Relaxed structures from a DFT study of Be on Ga's site at the As core of the 30° Shockley partial in GaAs (F-43m)

They can include metastable forms and reference structures, such as a clean host or a free molecule. Learned potentials proposed many of the starting structures, and made any amorphous part.

The defect in the dipole's cell (As288BeGa287, charge -2, net moment 1 μB), relaxed in r2SCAN:
576
Lattice="21.4436 -19.6645 0.9696 20.3312 19.6645 -0.8532 0 0 16.0337" pbc="T T T"
As 12.489 9.398 -0.364
Ga 28.725 10.232 -0.283
As 17.19 6.129 -0.189
As 24.15 6.124 -0.153
Ga 19.509 6.941 -0.154
Ga 26.456 6.942 -0.205
As 19.488 9.395 -0.165
As 26.427 9.391 -0.208
Ga 14.822 10.21 -0.236
Ga 21.805 10.213 -0.157
As 14.852 12.673 -0.207
Ga 24.214 3.672 -0.101
As 21.812 12.667 -0.12
Ga 17.185 13.486 -0.132
Ga 24.124 13.495 -0.147
As 24.155 15.946 -0.073
Ga 15.186 0.404 0.032
As 17.249 15.942 -0.045
Ga 19.582 16.776 -0.016
As 12.94 -0.461 0.096
Ga 26.858 -2.858 0.234
Ga 12.976 -2.916 0.275
As 31.642 -3.584 0.393
Ga 10.728 -6.288 0.464
Ga 31.622 -6.067 0.493
As 10.745 -3.882 0.463
As 8.393 -7.004 0.6
Ga 6.114 -2.835 0.718
As 6.213 -0.371 0.746
Ga 34 -2.807 0.861
Ga 3.961 0.419 0.964
As 41.21 -0.425 1.105
Ga 38.928 0.411 1.165
As 4.233 2.875 1.211
Ga 6.613 3.653 1.241
As 34.163 -0.364 1.28
As 6.641 6.123 1.37
Ga 34.49 3.748 1.507
As 34.527 6.189 1.539
Ga 8.979 6.922 1.546
Ga 11.325 10.251 1.613
As 9.567 -0.614 1.748
As 11.412 2.804 1.659
As 32.189 2.996 1.676
As 13.683 6.124 1.714
Ga 29.908 7.001 1.673
As 29.892 9.437 1.697
Ga 13.724 3.663 1.786
Ga 27.676 3.682 1.849
As 27.62 6.137 1.791
Ga 16.008 6.941 1.8
As 15.998 9.4 1.781
As 22.963 9.393 1.843
Ga 18.323 10.213 1.837
Ga 25.273 10.212 1.805
As 25.268 12.66 1.838
As 18.43 2.856 1.902
As 25.379 2.857 1.908
Ga 20.739 3.671 1.915
As 20.678 6.124 1.858
Ga 22.99 6.941 1.851
As 18.34 12.669 1.875
Ga 20.662 13.49 1.894
As 23.216 -0.42 2.046
As 30.041 -0.407 1.953
Ga 11.754 0.386 2.035
Ga 25.516 0.404 2.007
As 20.713 15.944 1.978
Ga 23.033 16.778 1.957
As 16.286 -0.419 2.083
Ga 18.576 0.405 2.052
As 18.729 -16.789 2.211
Ga 21.046 -15.962 2.179
As 21.041 -3.687 2.188
Ga 16.406 -2.871 2.205
Ga 23.352 -2.872 2.189
As 21.108 -13.504 2.254
Ga 16.501 -12.67 2.313
Ga 23.433 -12.69 2.264
As 16.503 -10.22 2.335
As 23.451 -10.231 2.291
Ga 18.813 -9.407 2.291
Ga 25.777 -9.418 2.335
As 18.79 -6.955 2.272
As 25.767 -6.959 2.307
Ga 14.158 -6.159 2.342
Ga 21.101 -6.14 2.256
As 14.119 -3.71 2.288
As 28.05 -3.678 2.283
Ga 30.371 -2.82 2.319
Ga 28.092 -6.136 2.376
Ga 9.558 -2.993 2.401
Ga 32.169 0.656 2.377
As 30.448 -10.261 2.48
Ga 11.879 -9.441 2.46
As 11.867 -7.005 2.481
As 32.792 -6.935 2.533
Ga 7.238 -6.176 2.616
As 7.247 -3.736 2.667
Ga 7.467 0.393 2.726
Ga 35.134 -6.151 2.756
As 35.19 -3.692 2.843
Ga 37.547 -2.891 2.939
As 2.838 -0.424 2.963
Ga 0.559 0.416 3.03
As 37.787 -0.437 3.153
Ga 35.507 0.366 3.248
As 7.797 2.813 3.265
As 35.616 2.856 3.462
Ga 10.168 3.575 3.598
As 10.16 6.068 3.583
Ga 33.379 6.996 3.563
As 12.493 9.404 3.645
Ga 31.082 3.851 3.691
As 31.049 6.265 3.682
Ga 12.486 6.926 3.692
Ga 28.736 10.239 3.72
As 14.925 2.853 3.833
As 28.839 2.864 3.842
As 17.188 6.126 3.821
Ga 26.463 6.955 3.8
As 19.49 9.395 3.843
As 26.432 9.405 3.799
Ga 14.824 10.219 3.774
As 14.847 12.683 3.805
As 21.912 2.854 3.93
Ga 17.244 3.67 3.885
Ga 24.214 3.673 3.907
As 24.157 6.127 3.854
Ga 19.508 6.94 3.855
Ga 21.807 10.215 3.851
As 21.819 12.67 3.886
Ga 17.181 13.489 3.882
Ga 24.135 13.495 3.861
As 24.183 15.949 3.931
Ga 22.051 0.402 4.039
Ga 28.911 0.383 3.978
As 17.238 15.945 3.976
Ga 19.57 16.776 3.998
As 12.78 -0.439 4.123
As 19.757 -0.417 4.059
As 26.625 -0.421 4.055
Ga 15.078 0.405 4.055
As 22.189 -16.785 4.175
Ga 17.58 -15.965 4.233
Ga 24.526 -15.962 4.184
As 17.572 -3.689 4.213
As 24.529 -3.693 4.218
Ga 19.872 -2.869 4.181
As 17.641 -13.506 4.3
As 24.588 -13.504 4.271
Ga 19.954 -12.687 4.266
Ga 26.927 -12.702 4.332
As 19.967 -10.229 4.293
Ga 22.285 -9.414 4.291
As 15.325 -6.961 4.338
As 22.266 -6.958 4.27
Ga 17.627 -6.14 4.276
Ga 24.586 -6.147 4.295
Ga 12.939 -2.888 4.278
Ga 26.846 -2.866 4.251
As 13.047 -10.234 4.44
As 26.953 -10.234 4.352
Ga 15.348 -9.408 4.35
As 29.297 -6.936 4.407
As 31.658 -3.583 4.398
Ga 29.286 -9.413 4.458
Ga 10.683 -6.146 4.472
Ga 31.628 -6.068 4.499
As 10.647 -3.687 4.472
As 8.386 -6.981 4.605
Ga 6.173 -2.886 4.728
As 6.386 -0.426 4.816
Ga 34.04 -2.845 4.854
Ga 4.079 0.407 4.936
Ga 32.254 0.651 4.861
As 41.164 -0.424 5.132
Ga 38.876 0.412 5.205
As 4.251 2.867 5.207
As 34.376 -0.431 5.278
Ga 6.611 3.655 5.27
As 6.65 6.125 5.37
Ga 34.511 3.754 5.486
As 34.535 6.195 5.545
As 32.227 2.977 5.639
Ga 8.99 6.918 5.554
Ga 11.326 10.252 5.622
As 11.394 2.798 5.687
As 13.679 6.117 5.726
Ga 29.901 7.017 5.711
As 29.887 9.452 5.717
Ga 13.717 3.651 5.804
Ga 27.667 3.688 5.828
As 27.615 6.144 5.799
Ga 16.005 6.938 5.809
As 15.998 9.398 5.788
Ga 18.325 10.211 5.844
Ga 25.271 10.209 5.816
As 30.24 -0.35 5.947
As 18.43 2.857 5.911
As 25.372 2.858 5.918
Ga 20.739 3.67 5.923
As 20.678 6.124 5.866
Ga 22.99 6.939 5.857
As 22.961 9.391 5.851
As 18.346 12.667 5.88
As 25.264 12.656 5.853
Ga 20.668 13.491 5.9
Ga 18.576 0.405 6.039
Ga 25.477 0.403 6.045
As 20.726 15.945 5.979
Ga 23.048 16.783 5.959
As 16.286 -0.418 6.059
As 23.188 -0.423 6.072
Ga 11.589 0.37 6.12
As 18.72 -16.788 6.223
Ga 21.041 -15.962 6.19
As 21.036 -3.687 6.202
Ga 16.395 -2.869 6.203
Ga 23.346 -2.874 6.202
As 21.107 -13.504 6.263
Ga 16.506 -12.665 6.319
Ga 23.43 -12.685 6.275
As 16.504 -10.216 6.347
As 23.453 -10.226 6.299
Ga 18.813 -9.404 6.302
Ga 25.782 -9.415 6.344
As 18.786 -6.952 6.286
As 25.776 -6.953 6.314
Ga 14.153 -6.149 6.342
Ga 21.097 -6.14 6.268
As 14.105 -3.699 6.282
As 28.073 -3.66 6.287
Ga 30.399 -2.784 6.318
Ga 11.874 -9.427 6.446
As 11.858 -6.99 6.444
Ga 28.104 -6.123 6.383
As 30.451 -10.265 6.487
As 32.789 -6.933 6.544
Ga 7.235 -6.185 6.639
Ga 9.532 -2.96 6.565
As 7.237 -3.752 6.719
Ga 35.13 -6.148 6.776
As 35.177 -3.688 6.879
As 2.882 -0.417 6.929
Ga 7.404 0.401 6.937
Ga 37.53 -2.878 6.96
Ga 0.596 0.414 7.003
As 9.577 -0.599 7.051
As 37.711 -0.418 7.205
Ga 35.416 0.444 7.335
As 7.764 2.835 7.3
As 35.602 2.902 7.481
Ga 10.151 3.577 7.623
As 10.156 6.068 7.599
Ga 33.372 6.999 7.567
Ga 31.083 3.733 7.675
As 31.068 6.185 7.677
Ga 12.483 6.927 7.702
As 12.493 9.405 7.653
Ga 28.723 10.246 7.734
As 14.934 2.845 7.844
As 28.811 2.887 7.839
As 17.19 6.13 7.829
Ga 26.456 6.946 7.812
As 26.427 9.396 7.81
Ga 14.826 10.214 7.781
As 14.856 12.676 7.81
Ga 28.996 0.442 7.911
As 21.908 2.852 7.942
Ga 17.242 3.675 7.893
Ga 24.212 3.673 7.917
As 24.149 6.125 7.864
Ga 19.509 6.941 7.864
As 19.489 9.396 7.853
Ga 21.806 10.214 7.861
As 21.813 12.667 7.898
Ga 17.189 13.488 7.886
Ga 24.126 13.493 7.872
As 24.16 15.944 7.949
As 26.696 -0.409 8.03
As 17.256 15.944 7.973
Ga 19.591 16.778 8.002
As 12.89 -0.434 8.112
As 19.717 -0.416 8.077
Ga 15.149 0.395 8.064
Ga 22.017 0.399 8.058
As 22.2 -16.787 8.176
Ga 17.584 -15.961 8.249
Ga 24.536 -15.967 8.191
As 17.552 -3.683 8.222
As 24.539 -3.687 8.223
Ga 19.856 -2.868 8.19
As 17.642 -13.502 8.31
As 24.594 -13.507 8.273
Ga 19.956 -12.686 8.277
Ga 26.932 -12.707 8.341
As 19.971 -10.228 8.301
Ga 22.289 -9.413 8.3
As 15.307 -6.954 8.348
As 22.272 -6.956 8.277
Ga 17.613 -6.136 8.286
Ga 24.593 -6.144 8.301
Ga 12.946 -2.887 8.291
Ga 26.858 -2.858 8.251
As 13.027 -10.217 8.446
As 26.954 -10.238 8.359
Ga 15.336 -9.405 8.359
As 29.294 -6.939 8.416
As 31.642 -3.585 8.41
Ga 29.286 -9.416 8.465
Ga 10.724 -6.247 8.491
Ga 31.622 -6.068 8.51
As 10.713 -3.843 8.496
As 8.392 -6.987 8.622
Ga 6.131 -2.866 8.757
Ga 34 -2.807 8.877
As 6.221 -0.406 8.936
Ga 3.964 0.416 8.992
As 41.232 -0.424 9.126
Ga 38.944 0.409 9.182
As 4.23 2.873 9.228
As 34.163 -0.364 9.295
Ga 6.597 3.661 9.306
As 6.642 6.129 9.392
Ga 34.49 3.749 9.522
As 34.527 6.19 9.552
Ga 8.985 6.918 9.57
Ga 11.326 10.251 9.631
As 11.407 2.791 9.698
As 32.189 2.997 9.691
As 13.681 6.122 9.734
Ga 29.907 7.004 9.689
As 29.89 9.441 9.711
Ga 13.716 3.658 9.806
As 27.62 6.138 9.807
Ga 16.006 6.94 9.818
As 15.998 9.399 9.799
Ga 25.27 10.212 9.824
As 18.423 2.855 9.921
As 25.379 2.857 9.925
Ga 20.734 3.669 9.933
Ga 27.676 3.683 9.866
As 20.675 6.123 9.876
Ga 22.987 6.939 9.869
As 22.961 9.391 9.861
Ga 18.323 10.213 9.854
As 18.343 12.67 9.892
As 25.265 12.659 9.86
Ga 20.665 13.492 9.913
As 9.494 -0.602 9.973
As 30.041 -0.407 9.969
Ga 25.515 0.404 10.022
As 20.721 15.947 9.998
Ga 23.044 16.784 9.984
As 16.257 -0.415 10.118
As 23.215 -0.421 10.06
Ga 11.684 0.358 10.097
Ga 18.553 0.404 10.076
As 18.735 -16.79 10.227
Ga 21.052 -15.965 10.198
As 21.039 -3.687 10.202
Ga 16.388 -2.866 10.226
Ga 23.351 -2.872 10.205
As 21.112 -13.507 10.27
Ga 16.5 -12.668 10.328
Ga 23.437 -12.692 10.284
As 16.502 -10.219 10.349
As 23.453 -10.233 10.307
Ga 18.812 -9.406 10.306
As 18.788 -6.954 10.286
As 25.769 -6.963 10.323
Ga 21.099 -6.14 10.271
As 14.095 -3.693 10.307
As 28.05 -3.68 10.298
Ga 30.371 -2.821 10.335
Ga 25.78 -9.424 10.353
Ga 14.146 -6.143 10.362
Ga 28.093 -6.138 10.393
Ga 32.169 0.656 10.391
As 30.449 -10.264 10.498
Ga 11.874 -9.426 10.48
As 11.854 -6.987 10.508
Ga 9.544 -2.955 10.481
As 32.792 -6.935 10.55
Ga 7.234 -6.175 10.647
As 7.246 -3.741 10.72
Ga 35.134 -6.15 10.773
As 35.191 -3.692 10.86
Ga 37.549 -2.89 10.955
As 2.866 -0.42 11.009
Ga 7.502 0.371 10.978
Ga 0.58 0.413 11.059
As 37.79 -0.437 11.165
Ga 35.508 0.366 11.261
As 7.775 2.824 11.318
As 35.617 2.855 11.476
Ga 10.147 3.569 11.625
As 10.158 6.065 11.61
Ga 33.379 6.994 11.576
Ga 31.082 3.85 11.706
As 31.049 6.265 11.696
Ga 12.481 6.923 11.711
As 12.491 9.403 11.663
Ga 28.736 10.232 11.738
As 17.183 6.122 11.839
Ga 26.462 6.953 11.817
As 26.431 9.402 11.817
Ga 14.822 10.218 11.791
As 14.846 12.682 11.822
As 14.914 2.846 11.855
As 21.912 2.853 11.946
As 28.839 2.863 11.857
Ga 17.235 3.665 11.905
Ga 24.214 3.672 11.923
As 24.156 6.126 11.87
Ga 19.504 6.938 11.873
As 19.488 9.394 11.86
Ga 21.806 10.216 11.869
As 21.821 12.671 11.905
Ga 17.18 13.489 11.899
Ga 24.137 13.504 11.881
Ga 28.911 0.382 11.993
As 17.237 15.944 11.992
As 24.192 15.958 11.959
Ga 19.569 16.776 12.014
As 19.758 -0.419 12.07
As 26.626 -0.422 12.07
Ga 15.039 0.396 12.104
Ga 22.052 0.401 12.053
As 22.195 -16.787 12.195
Ga 17.582 -15.966 12.248
Ga 24.533 -15.967 12.215
As 17.57 -3.69 12.224
As 24.529 -3.694 12.233
Ga 19.87 -2.87 12.195
As 12.727 -0.433 12.208
As 17.642 -13.506 12.314
As 24.592 -13.507 12.29
Ga 19.955 -12.688 12.282
As 19.968 -10.23 12.307
Ga 22.286 -9.416 12.307
As 15.324 -6.961 12.349
As 22.266 -6.959 12.285
Ga 17.627 -6.141 12.291
Ga 24.587 -6.148 12.31
Ga 12.923 -2.878 12.311
Ga 26.846 -2.867 12.267
Ga 26.931 -12.707 12.363
As 26.954 -10.237 12.372
Ga 15.348 -9.407 12.364
As 29.298 -6.936 12.423
As 31.658 -3.583 12.415
As 13.048 -10.237 12.451
Ga 29.286 -9.414 12.476
Ga 10.677 -6.139 12.516
Ga 31.628 -6.068 12.515
As 10.634 -3.682 12.54
As 8.386 -6.992 12.627
Ga 6.176 -2.84 12.771
Ga 34.04 -2.845 12.87
Ga 32.254 0.651 12.875
As 6.434 -0.404 13.046
Ga 4.122 0.395 13.004
As 41.159 -0.424 13.147
Ga 38.873 0.412 13.219
As 4.257 2.865 13.234
As 34.376 -0.431 13.291
Ga 6.625 3.64 13.347
As 6.649 6.116 13.404
Ga 34.511 3.752 13.5
As 34.536 6.192 13.558
Ga 8.983 6.92 13.577
Ga 11.324 10.252 13.639
As 11.362 2.771 13.724
As 32.227 2.976 13.654
As 13.668 6.103 13.745
Ga 29.902 7.009 13.728
As 29.889 9.443 13.733
Ga 13.693 3.633 13.821
Ga 27.667 3.686 13.844
As 27.615 6.141 13.816
Ga 15.996 6.929 13.826
As 15.993 9.39 13.805
Ga 25.269 10.205 13.833
As 18.432 2.855 13.926
As 25.372 2.856 13.934
Ga 20.741 3.669 13.939
As 20.678 6.122 13.882
Ga 22.989 6.937 13.874
As 22.959 9.388 13.868
Ga 18.32 10.206 13.861
As 18.342 12.663 13.897
As 25.261 12.65 13.871
Ga 20.663 13.489 13.916
As 30.24 -0.35 13.963
As 20.718 15.942 13.996
Ga 23.036 16.787 13.976
As 16.304 -0.425 14.07
As 23.192 -0.424 14.084
Ga 18.589 0.404 14.053
Ga 25.48 0.402 14.059
As 18.719 -16.788 14.239
Ga 21.04 -15.962 14.208
As 21.038 -3.689 14.214
Ga 16.404 -2.876 14.221
Ga 23.348 -2.875 14.216
As 21.106 -13.504 14.279
Ga 16.506 -12.667 14.333
Ga 23.431 -12.686 14.293
As 23.453 -10.226 14.315
Ga 18.814 -9.407 14.316
As 18.788 -6.955 14.299
As 25.776 -6.952 14.33
Ga 21.099 -6.142 14.282
As 14.116 -3.711 14.292
As 28.073 -3.659 14.303
Ga 30.399 -2.784 14.334
Ga 11.531 0.345 14.263
As 16.505 -10.218 14.36
Ga 25.781 -9.413 14.361
Ga 14.161 -6.159 14.358
Ga 28.104 -6.123 14.399
As 30.449 -10.263 14.506
Ga 11.879 -9.446 14.462
As 11.87 -7.012 14.459
As 32.788 -6.934 14.561
Ga 9.509 -2.956 14.642
Ga 7.232 -6.2 14.655
As 7.224 -3.775 14.744
Ga 35.128 -6.148 14.792
As 35.174 -3.688 14.895
Ga 37.527 -2.878 14.975
As 2.853 -0.415 14.954
Ga 0.577 0.417 15.022
Be 7.373 0.405 15.014
As 9.383 -0.563 15.238
As 37.705 -0.418 15.218
As 7.746 2.689 15.329
Ga 35.412 0.444 15.35
As 35.599 2.902 15.498
Ga 10.076 3.565 15.627
As 10.145 6.059 15.616
Ga 33.375 6.99 15.584
Ga 31.084 3.73 15.692
As 31.069 6.181 15.695
Ga 12.472 6.918 15.718
Ga 28.997 0.441 15.928
As 14.937 2.847 15.857
As 28.811 2.886 15.856
Ga 17.247 3.675 15.908
As 26.696 -0.409 16.047
As 21.911 2.851 15.957
As 19.732 -0.418 16.088
Ga 22.027 0.398 16.073
As 22.194 -16.785 16.195
Ga 24.534 -15.97 16.208
As 17.564 -3.69 16.237
As 24.539 -3.686 16.24
Ga 19.865 -2.87 16.206
Ga 17.581 -15.96 16.264
As 17.64 -13.502 16.327
As 24.592 -13.508 16.292
Ga 19.954 -12.685 16.293
As 19.97 -10.228 16.317
Ga 22.288 -9.412 16.316
As 22.272 -6.956 16.294
Ga 17.621 -6.142 16.302
Ga 24.592 -6.142 16.317
Ga 26.929 -12.702 16.36
As 26.952 -10.233 16.378
Ga 15.341 -9.414 16.374
As 15.317 -6.965 16.361
As 29.293 -6.936 16.433
As 13.033 -10.23 16.462
Ga 29.284 -9.413 16.482
